Relaxed crystal structures

Ba2YCoO5 (P21/c), relaxed in r2SCAN+U:
{"group": "P2_1/c", "cell": {"a": 7.913, "b": 6.103, "c": 14.521, "beta": 121.57}, "sites": [["Ba", "4e", 0.1118, 0.2423, 0.1174], ["Ba", "4e", 0.3696, 0.738, 0.3601], ["Y", "4e", 0.1336, 0.2462, 0.3714], ["Co", "4e", 0.3464, 0.7393, 0.0924], ["O", "4e", 0.0276, 0.5507, 0.7744], ["O", "4e", 0.1638, 0.7411, 0.6343], ["O", "4e", 0.2555, 0.5349, 0.4856], ["O", "4e", 0.2866, 0.0368, 0.5225], ["O", "4e", 0.384, 0.2364, 0.8306]]}

Bi2CoPdO5 (P2/m), relaxed in r2SCAN+U:
{"group": "P2/m", "cell": {"a": 6.812, "b": 5.548, "c": 6.712, "beta": 89.38}, "sites": [["Bi", "2m", 0.2544, 0, 0.0975], ["Bi", "2n", 0.8958, 0.5, 0.2612], ["Pd", "2m", 0.2986, 0, 0.5712], ["Co", "2n", 0.4274, 0.5, 0.309], ["O", "4o", 0.2242, 0.2495, 0.3618], ["O", "4o", 0.6305, 0.2606, 0.2267], ["O", "2i", 0, 0.2508, 0]]}

CoPt2RhO5 (Imm2), relaxed in r2SCAN+U:
{"group": "Imm2", "cell": {"a": 2.971, "b": 2.985, "c": 23.361}, "sites": [["Pt", "2b", 0, 0.5, 0.5594], ["Pt", "2b", 0, 0.5, 0.9393], ["Co", "2a", 0, 0, 0.1966], ["Rh", "2a", 0, 0, 0.8], ["O", "2a", 0, 0, -0.0014], ["O", "2a", 0, 0, 0.1145], ["O", "2a", 0, 0, 0.8847], ["O", "2a", 0, 0, 0.714], ["O", "2a", 0, 0, 0.2902]]}

CoTaRe2O5 (Pm), relaxed in r2SCAN+U:
{"group": "Pm", "cell": {"a": 4.114, "b": 4.041, "c": 6.398, "beta": 107.88}, "sites": [["Co", "1a", 0, 0, 0], ["Ta", "1a", 0.3214, 0, 0.6222], ["Re", "1a", 0.6393, 0, 0.2861], ["Re", "1b", 0.1853, 0.5, 0.2818], ["O", "1a", 0.4831, 0, 0.9525], ["O", "1a", 0.8292, 0, 0.6279], ["O", "1b", 0.0247, 0.5, 0.9821], ["O", "1b", 0.3307, 0.5, 0.6252], ["O", "1b", 0.7027, 0.5, 0.2901]]}

CaCoRh2O5 (Cmcm), relaxed in r2SCAN+U:
{"group": "Cmcm", "cell": {"a": 3.129, "b": 9.925, "c": 12.488}, "sites": [["Ca", "4c", 0, 0.519, 0.25], ["Rh", "8f", 0, 0.2727, 0.1059], ["Co", "4a", 0, 0, 0], ["O", "4c", 0, 0.1834, 0.25], ["O", "8f", 0, 0.3541, 0.5524], ["O", "8f", 0, 0.0998, 0.636]]}

NaCoRh2O5 (Cmcm), relaxed in r2SCAN+U:
{"group": "Cmcm", "cell": {"a": 3.051, "b": 10.156, "c": 12.308}, "sites": [["Na", "4c", 0, 0.5181, 0.25], ["Rh", "8f", 0, 0.2727, 0.1092], ["Co", "4a", 0, 0, 0], ["O", "4c", 0, 0.1919, 0.25], ["O", "8f", 0, 0.3516, 0.5499], ["O", "8f", 0, 0.1028, 0.6346]]}

BiCoRh2O5 (Cmcm), relaxed in r2SCAN+U:
{"group": "Cmcm", "cell": {"a": 3.307, "b": 9.916, "c": 12.62}, "sites": [["Bi", "4c", 0, 0.5169, 0.25], ["Rh", "8f", 0, 0.2715, 0.1024], ["Co", "4a", 0, 0, 0], ["O", "4c", 0, 0.1799, 0.25], ["O", "8f", 0, 0.3537, 0.5512], ["O", "8f", 0, 0.1005, 0.6329]]}

Cu2CoO2(BO3) (P21/c), relaxed in r2SCAN+U:
{"group": "P2_1/c", "cell": {"a": 2.965, "b": 11.831, "c": 9.531, "beta": 97.22}, "sites": [["Cu", "2a", 0, 0, 0], ["Cu", "2d", 0.5, 0, 0.5], ["Cu", "4e", 0.0541, 0.2755, -0.0139], ["Co", "4e", 0.5558, 0.1188, 0.2332], ["B", "4e", 0.5343, 0.369, 0.2589], ["O", "4e", 0.5292, 0.0348, 0.8394], ["O", "4e", 0.117, 0.0918, 0.362], ["O", "4e", 0.4388, 0.1283, 0.6152], ["O", "4e", 1.0115, 0.1448, 0.1028], ["O", "4e", 0.6282, 0.233, 0.8226]]}
